PtAuGa2 (Pmc21)

The starting structure is a guess, made by putting other elements into another crystal's structure, and relaxing or resizing it with learned potentials.

Our DFT code relaxed the cell in r2SCAN, with our DFT code's soft PAW datasets, plane waves to 500 eV, Gaussian smearing of 0.1 eV. A copy was also relaxed with the hybrid HSE06 (our DFT code), the machine-learned potential SevenNet-l3i5 and optPBE-vdW (VASP).

Computing times, on virtual CPUs of a shared Intel Xeon server
Method | k-points | One run
r2SCAN (our DFT code) | 10×6×6 | 4.3 min on 1 CPU
optPBE-vdW (VASP) | 10×6×6 | not given
r2SCAN+SOC (our DFT code) | 10×6×6 | 3.4 min on 4 CPUs
HSE06 (our DFT code) | 8×5×5 | 5.3 min on 4 CPUs
SevenNet-l3i5 | n/a | under 1 s on 1 CPU
One run is the wall time to compute the 8-atom cell from scratch, at fixed geometry with those k-points, plus any analysis of its bands, orbitals and charges, which differs between methods.

HSE06 tends to make a metal's bands too wide and its moments too large, so a GGA is often nearer to measurement. optPBE-vdW is a nonlocal van der Waals functional whose exchange was fitted to molecular dimers. The density of states is a broadened average over interpolated bands, and can be 20% or more from the value at the Fermi level itself.

Property | r2SCAN | HSE06 | SevenNet-l3i5 | optPBE-vdW
Formation energy (eV/atom) | −0.484 | −0.540 | −0.456 | −0.430
Volume per atom (Å³) | 16.72 | 16.76 | 17.60 | 17.61
Bulk modulus (GPa) | 127 | n/a | 101 | n/a
Density of states within 0.4 eV of E_F (states/eV per atom) | 0.26 | 0.23 | n/a | 0.31
Shear modulus (GPa) | 43 | n/a | 20 | n/a
Debye temperature from elasticity (K) | 237 | n/a | 166 | n/a

It has no band gap in r2SCAN. It has none in HSE06 either.

At 0 K, PBEsol in our DFT code finds no imaginary vibration at the zone centre.

The crystal is orthorhombic (Pmc21). Its primitive cell in extended XYZ format, in Å:
8
Lattice="3.5549 0 0 0 6.4232 0 0 0 5.8576" pbc="T T T"
Ga 0 1.979 3.912
Ga 0 4.444 0.984
Ga 1.777 1.02 1.8
Ga 1.777 5.403 4.728
Pt 0 0.4 5.852
Pt 0 6.023 2.924
Au 1.777 2.85 5.805
Au 1.777 3.573 2.876